Relaxed structures from a DFT study of MoF5 adsorbed on Si-terminated Mo3Si(110)

They can include metastable forms and reference structures, such as a clean host or a free molecule. Learned potentials proposed many of the starting structures, and made any amorphous part.

A slab (F5Mo49Si24), relaxed in rev-vdW-DF2 with the first 32 atoms held:
78
Lattice="11.9807 0 0 -3.9936 11.2955 0 0 0 22.5" pbc="T T F"
Si 5.99 0 6
Si 9.984 1.412 6
Si 1.997 2.824 6
Si 5.99 4.236 6
Si -1.997 5.648 6
Si 1.997 7.06 6
Si 5.99 8.472 6
Si -1.997 9.884 6
Mo 0.499 0.706 6.865
Mo 3.494 0.706 6.865
Mo -0.499 3.53 6.865
Mo 8.486 3.53 6.865
Mo 4.493 6.354 6.865
Mo 7.488 6.354 6.865
Mo 0.499 9.178 6.865
Mo 3.494 9.178 6.865
Mo 7.987 0.706 7.729
Mo 5.99 2.118 7.729
Mo 3.994 3.53 7.729
Mo 1.997 4.942 7.729
Mo 0 6.354 7.729
Mo -1.997 7.766 7.729
Mo 7.987 9.178 7.729
Mo 5.99 10.589 7.729
Mo 1.498 2.118 8.594
Mo 10.483 2.118 8.594
Mo 6.489 4.942 8.594
Mo 9.485 4.942 8.594
Mo 2.496 7.766 8.594
Mo 5.491 7.766 8.594
Mo -1.498 10.589 8.594
Mo 1.498 10.589 8.594
Si 0.016 0.008 9.44
Si 3.982 1.398 9.435
Si 7.992 2.831 9.428
Si -0.003 4.223 9.441
Si 3.996 5.666 9.44
Si 7.976 7.053 9.441
Si 3.984 9.869 9.435
Si 0.017 8.495 9.469
Mo 9.435 0.616 10.307
Mo 6.545 0.784 10.316
Mo 5.422 3.453 10.308
Mo 2.548 3.624 10.309
Mo 1.414 6.314 10.34
Mo -1.452 6.418 10.269
Mo -2.506 9.086 10.339
Mo 6.561 9.258 10.309
Mo 9.978 3.507 11.144
Mo 7.967 4.929 11.144
Mo 2.009 0.715 11.158
Mo -0.002 2.105 11.158
Mo 5.979 6.348 11.158
Mo 3.998 7.78 11.159
Mo 2.009 9.203 11.219
Mo 0.019 10.61 11.219
Mo 4.446 2.075 12.083
Mo 7.529 2.175 12.076
Mo 0.455 4.905 12.077
Mo 3.519 5.015 12.108
Mo 8.467 7.712 12.077
Mo 4.469 10.531 12.083
Mo 7.549 10.637 12.108
Mo -0.467 7.812 12.195
Si 9.938 1.339 12.685
Si 2.036 2.899 12.68
Si 5.936 4.169 12.685
Si -1.991 5.656 12.654
Si 6.049 8.533 12.68
Si 6.06 0.097 12.765
Si 2.037 7.034 12.791
Si -2.034 9.913 12.79
Mo 0.563 9.27 13.97
F -0.59 7.636 14.311
F 2.172 7.788 14.353
F -1.369 10.296 14.353
F 1.814 11.037 14.426
F 0.594 9.312 15.854

A slab (F5Mo49Si24, net moment 0.7 μB), relaxed in rev-vdW-DF2 with the first 32 atoms held:
78
Lattice="11.9807 0 0 -3.9936 11.2955 0 0 0 22.5" pbc="T T F"
Si 5.99 0 6
Si 9.984 1.412 6
Si 1.997 2.824 6
Si 5.99 4.236 6
Si -1.997 5.648 6
Si 1.997 7.06 6
Si 5.99 8.472 6
Si -1.997 9.884 6
Mo 0.499 0.706 6.865
Mo 3.494 0.706 6.865
Mo -0.499 3.53 6.865
Mo 8.486 3.53 6.865
Mo 4.493 6.354 6.865
Mo 7.488 6.354 6.865
Mo 0.499 9.178 6.865
Mo 3.494 9.178 6.865
Mo 7.987 0.706 7.729
Mo 5.99 2.118 7.729
Mo 3.994 3.53 7.729
Mo 1.997 4.942 7.729
Mo 0 6.354 7.729
Mo -1.997 7.766 7.729
Mo 7.987 9.178 7.729
Mo 5.99 10.589 7.729
Mo 1.498 2.118 8.594
Mo 10.483 2.118 8.594
Mo 6.489 4.942 8.594
Mo 9.485 4.942 8.594
Mo 2.496 7.766 8.594
Mo 5.491 7.766 8.594
Mo -1.498 10.589 8.594
Mo 1.498 10.589 8.594
Si 0.013 0.014 9.439
Si 7.993 2.844 9.434
Si -0.007 4.216 9.434
Si 7.974 7.046 9.439
Si 0.005 8.483 9.434
Si 3.989 9.873 9.434
Si 3.99 1.41 9.459
Si 3.997 5.65 9.459
Mo 9.438 0.612 10.311
Mo 6.541 0.791 10.29
Mo 5.419 3.467 10.322
Mo 2.567 3.593 10.322
Mo 1.446 6.269 10.289
Mo -1.451 6.448 10.311
Mo -2.559 9.098 10.322
Mo 6.552 9.257 10.322
Mo 1.997 9.178 11.143
Mo 2 0.717 11.182
Mo -0.001 2.115 11.166
Mo 9.983 3.53 11.152
Mo 7.987 4.944 11.167
Mo 5.987 6.343 11.182
Mo 3.999 7.777 11.163
Mo -0.006 10.578 11.163
Mo 7.548 2.175 12.042
Mo 0.438 4.886 12.042
Mo 8.442 7.71 12.115
Mo -0.469 7.829 12.113
Mo 4.462 10.527 12.113
Mo 7.532 10.646 12.115
Mo 4.405 2.023 12.217
Mo 3.582 5.038 12.218
Si 6.076 0.039 12.653
Si 9.938 1.342 12.68
Si 1.977 2.894 12.738
Si 6.008 4.166 12.739
Si -1.951 5.718 12.68
Si 1.91 7.021 12.652
Si 6.035 8.53 12.7
Si -2.042 9.826 12.7
F 4.429 1.56 14.392
Mo 3.991 3.533 14.384
F 3.554 5.507 14.392
F 1.969 2.821 14.518
F 6.013 4.244 14.519
F 3.987 3.536 16.288

A slab (F5Mo49Si24), relaxed in rev-vdW-DF2 with the first 32 atoms held:
78
Lattice="11.9807 0 0 -3.9936 11.2955 0 0 0 22.5" pbc="T T F"
Si 5.99 0 6
Si 9.984 1.412 6
Si 1.997 2.824 6
Si 5.99 4.236 6
Si -1.997 5.648 6
Si 1.997 7.06 6
Si 5.99 8.472 6
Si -1.997 9.884 6
Mo 0.499 0.706 6.865
Mo 3.494 0.706 6.865
Mo -0.499 3.53 6.865
Mo 8.486 3.53 6.865
Mo 4.493 6.354 6.865
Mo 7.488 6.354 6.865
Mo 0.499 9.178 6.865
Mo 3.494 9.178 6.865
Mo 7.987 0.706 7.729
Mo 5.99 2.118 7.729
Mo 3.994 3.53 7.729
Mo 1.997 4.942 7.729
Mo 0 6.354 7.729
Mo -1.997 7.766 7.729
Mo 7.987 9.178 7.729
Mo 5.99 10.589 7.729
Mo 1.498 2.118 8.594
Mo 10.483 2.118 8.594
Mo 6.489 4.942 8.594
Mo 9.485 4.942 8.594
Mo 2.496 7.766 8.594
Mo 5.491 7.766 8.594
Mo -1.498 10.589 8.594
Mo 1.498 10.589 8.594
Si 0.014 0.007 9.429
Si 3.995 1.403 9.417
Si 7.988 2.827 9.424
Si -0.02 4.235 9.438
Si 4 5.665 9.438
Si 0.002 8.476 9.444
Si 3.984 9.862 9.447
Si 7.984 7.052 9.455
Mo 9.418 0.616 10.308
Mo 6.549 0.784 10.32
Mo 5.43 3.441 10.32
Mo 2.563 3.621 10.307
Mo 1.417 6.292 10.311
Mo -2.522 9.1 10.325
Mo 6.567 9.238 10.305
Mo -1.475 6.471 10.352
Mo 2.015 0.733 11.119
Mo 0.001 2.112 11.146
Mo 9.971 3.49 11.137
Mo 7.968 4.921 11.149
Mo 0.008 10.601 11.149
Mo 5.98 6.345 11.168
Mo 3.987 7.765 11.165
Mo 1.984 9.164 11.18
Mo 7.542 10.659 12.044
Mo 4.455 2.053 12.103
Mo 7.531 2.169 12.117
Mo 0.449 4.848 12.052
Mo 3.532 4.992 12.12
Mo 4.455 10.512 12.109
Mo -0.445 7.894 12.194
Mo 8.438 7.643 12.3
Si 6.042 0.056 12.692
Si 9.935 1.327 12.679
Si 2.047 2.888 12.671
Si 5.945 4.171 12.697
Si 9.996 5.519 12.674
Si 1.945 6.966 12.694
Si 6.045 8.536 12.7
Si -2.005 10.007 12.741
F -1.712 10.384 14.306
F 9.994 5.452 14.421
F -0.898 7.785 14.403
Mo 9.109 7.434 14.569
F 7.768 6.332 15.269
F 8.377 8.934 15.383

A slab (F5Mo49Si24, net moment 0.9 μB), relaxed in rev-vdW-DF2 with the first 32 atoms held:
78
Lattice="11.9807 0 0 -3.9936 11.2955 0 0 0 22.5" pbc="T T F"
Si 5.99 0 6
Si 9.984 1.412 6
Si 1.997 2.824 6
Si 5.99 4.236 6
Si -1.997 5.648 6
Si 1.997 7.06 6
Si 5.99 8.472 6
Si -1.997 9.884 6
Mo 0.499 0.706 6.865
Mo 3.494 0.706 6.865
Mo -0.499 3.53 6.865
Mo 8.486 3.53 6.865
Mo 4.493 6.354 6.865
Mo 7.488 6.354 6.865
Mo 0.499 9.178 6.865
Mo 3.494 9.178 6.865
Mo 7.987 0.706 7.729
Mo 5.99 2.118 7.729
Mo 3.994 3.53 7.729
Mo 1.997 4.942 7.729
Mo 0 6.354 7.729
Mo -1.997 7.766 7.729
Mo 7.987 9.178 7.729
Mo 5.99 10.589 7.729
Mo 1.498 2.118 8.594
Mo 10.483 2.118 8.594
Mo 6.489 4.942 8.594
Mo 9.485 4.942 8.594
Mo 2.496 7.766 8.594
Mo 5.491 7.766 8.594
Mo -1.498 10.589 8.594
Mo 1.498 10.589 8.594
Si 3.997 1.403 9.415
Si 8.011 2.834 9.442
Si -0.009 4.236 9.415
Si 3.987 5.639 9.392
Si 0.002 8.498 9.442
Si 7.976 7.066 9.456
Si 4.003 9.876 9.456
Si 7.982 11.288 9.452
Mo 9.463 0.58 10.346
Mo 6.601 0.765 10.316
Mo 5.44 3.425 10.31
Mo 2.563 3.624 10.313
Mo 1.416 6.271 10.31
Mo -1.479 6.478 10.316
Mo -2.608 9.115 10.345
Mo 6.525 9.228 10.407
Mo 2.042 0.752 11.142
Mo 0.028 2.176 11.142
Mo 10.009 3.578 11.141
Mo 5.966 6.267 11.078
Mo 3.92 7.714 11.078
Mo 0.037 10.63 11.141
Mo 8.003 4.96 11.179
Mo 2.009 9.198 11.179
Mo 4.472 2.047 12.113
Mo 7.569 2.183 12.093
Mo 0.44 4.899 12.113
Mo 3.533 4.997 12.101
Mo -0.465 7.864 12.093
Mo 7.645 10.812 12.149
Mo 8.284 7.777 12.31
Mo 4.57 10.402 12.31
Si 9.956 1.46 12.646
Si -1.942 9.873 12.646
Si 6.105 0.073 12.694
Si 2.052 2.902 12.691
Si 5.952 4.151 12.682
Si -1.966 5.78 12.694
Si 1.93 6.995 12.682
Si 5.669 8.017 12.759
Mo 6.697 9.472 14.33
F 7.857 11.107 14.304
F 8.257 8.15 14.425
F 4.929 10.501 14.424
F 5.437 7.689 14.484
F 6.743 9.539 16.229
